Relaxed structures: Ba(110) on C-ended Ti3AlC(111) (antiperovskite structure)

The metal film is strained to fit the substrate, and the learned potential PET-MAD placed it. DFT then relaxed the substrate's upper half and the film's two nearest planes, with the rest of the film rigid.

The strained film alone (32 Ba atoms), relaxed in r2SCAN+rVV10:
32
Lattice="8.8255 5.0954 0 -2.9419 15.2862 0 0 0 32.3683" pbc="T T F"
Ba 1.739 5.145 16.283
Ba 6.232 7.633 16.258
Ba 2.18 9.575 16.29
Ba -1.879 11.494 16.291
Ba 6.598 12.104 16.288
Ba 2.543 13.944 16.27
Ba -1.442 15.966 16.282
Ba 2.831 18.437 16.331
Ba -0.362 3.767 19.767
Ba 4.043 6.307 19.753
Ba -0.002 8.244 19.763
Ba 4.424 10.769 19.767
Ba 0.372 12.693 19.76
Ba 4.77 15.233 19.754
Ba 0.723 17.138 19.798
Ba 5.168 19.695 19.751
Ba 1.884 4.977 23.316
Ba 6.296 7.525 23.316
Ba 2.251 9.435 23.316
Ba -1.794 11.346 23.316
Ba 6.664 11.983 23.316
Ba 2.619 13.894 23.316
Ba -1.426 15.805 23.316
Ba 2.987 18.352 23.316
Ba -0.323 3.703 26.858
Ba 4.09 6.251 26.858
Ba 0.045 8.162 26.858
Ba 4.458 10.709 26.858
Ba 0.413 12.62 26.858
Ba 4.825 15.168 26.858
Ba 0.78 17.079 26.858
Ba 5.193 19.626 26.858

The substrate's slab alone (20 Al, 20 C and 60 Ti atoms), relaxed in r2SCAN+rVV10:
100
Lattice="8.8255 5.0954 0 -2.9419 15.2862 0 0 0 32.3683" pbc="T T F"
Al 2.941 1.698 5.5
Al -0.001 6.793 5.5
Al 5.883 6.793 5.5
Al 2.941 11.889 5.5
Al 5.883 16.984 5.5
Ti -0.001 1.68 5.652
Ti 1.485 4.254 5.651
Ti 4.396 4.254 5.651
Ti 7.369 4.254 5.651
Ti 2.941 6.775 5.652
Ti -1.457 9.35 5.651
Ti 1.454 9.35 5.651
Ti 4.427 9.35 5.651
Ti 7.338 9.35 5.651
Ti -0.001 11.871 5.652
Ti 5.882 11.871 5.652
Ti -1.488 14.445 5.651
Ti 1.485 14.445 5.651
Ti 4.396 14.445 5.651
Ti 2.94 16.966 5.652
C -0.001 3.397 6.771
C 5.883 3.397 6.771
C 2.941 8.492 6.771
C -0.001 13.588 6.771
C 5.883 13.588 6.771
Al 0 -0.001 7.977
Ti 1.469 2.549 7.992
Ti 4.416 2.549 7.993
Ti 0 5.093 7.992
Al 2.942 5.095 7.977
Ti 5.884 5.093 7.992
Ti 1.474 7.644 7.993
Ti 4.411 7.645 7.992
Ti 7.357 7.644 7.993
Al 0 10.19 7.977
Ti 2.942 10.188 7.992
Al 5.884 10.19 7.977
Ti -1.468 12.74 7.993
Ti 1.469 12.74 7.992
Ti 4.416 12.74 7.993
Ti 7.353 12.74 7.992
Ti 0 15.284 7.992
Al 2.942 15.285 7.977
Ti 5.884 15.284 7.992
Ti 4.411 17.835 7.992
C 2.942 1.698 9.193
C 0 6.794 9.193
C 5.884 6.794 9.193
C 2.942 11.889 9.193
C 5.884 16.985 9.193
Ti 1.459 0.842 10.381
Al 0 3.397 10.403
Ti 2.942 3.41 10.382
Al 5.884 3.397 10.403
Ti 1.483 5.937 10.382
Ti 4.401 5.938 10.381
Ti 7.366 5.937 10.382
Ti 0 8.506 10.382
Al 2.942 8.492 10.403
Ti 5.883 8.506 10.382
Ti -1.459 11.033 10.382
Ti 1.459 11.033 10.381
Ti 4.425 11.033 10.382
Ti 7.343 11.033 10.381
Al 0 13.588 10.403
Ti 2.942 13.601 10.382
Al 5.884 13.588 10.403
Ti 1.483 16.128 10.382
Ti 4.401 16.128 10.381
Ti 5.884 18.697 10.382
C 0 0 11.637
C 2.942 5.095 11.637
C 0 10.191 11.637
C 5.883 10.191 11.637
C 2.941 15.286 11.637
Al 2.942 1.698 12.724
Al 0 6.794 12.724
Al 5.883 6.794 12.724
Al 2.942 11.889 12.724
Al 5.883 16.984 12.724
Ti -0.001 1.705 12.862
Ti 1.464 4.242 12.861
Ti 4.419 4.242 12.861
Ti 7.348 4.242 12.861
Ti 2.941 6.801 12.862
Ti -1.478 9.337 12.861
Ti 1.477 9.337 12.861
Ti 4.406 9.337 12.861
Ti 7.36 9.337 12.861
Ti -0.001 11.896 12.862
Ti 5.883 11.896 12.862
Ti -1.465 14.433 12.861
Ti 1.464 14.432 12.861
Ti 4.419 14.433 12.861
Ti 2.941 16.991 12.862
C -0.001 3.396 13.808
C 5.883 3.396 13.808
C 2.941 8.492 13.808
C -0.001 13.587 13.808
C 5.883 13.587 13.808

The strained film alone (32 Ba atoms), relaxed in r2SCAN+rVV10:
32
Lattice="8.8255 5.0954 0 -2.9419 15.2862 0 0 0 32.3683" pbc="T T F"
Ba 2.604 5.434 16.067
Ba 7.016 7.982 16.067
Ba 2.971 9.892 16.067
Ba -1.074 11.803 16.067
Ba 7.384 12.44 16.067
Ba 3.339 14.351 16.067
Ba -0.706 16.262 16.067
Ba 3.707 18.809 16.067
Ba 0.397 4.15 19.524
Ba 4.81 6.698 19.524
Ba 0.765 8.609 19.524
Ba 5.178 11.157 19.524
Ba 1.133 13.067 19.524
Ba 5.545 15.615 19.524
Ba 1.5 17.526 19.524
Ba 5.913 20.073 19.524
Ba 2.606 5.425 23.068
Ba 7.019 7.973 23.068
Ba 2.974 9.884 23.068
Ba -1.071 11.794 23.068
Ba 7.386 12.431 23.068
Ba 3.341 14.342 23.068
Ba -0.704 16.253 23.068
Ba 3.709 18.801 23.068
Ba 0.399 4.151 26.61
Ba 4.812 6.699 26.61
Ba 0.767 8.61 26.61
Ba 5.18 11.158 26.61
Ba 1.135 13.068 26.61
Ba 5.548 15.616 26.61
Ba 1.503 17.527 26.61
Ba 5.915 20.074 26.61
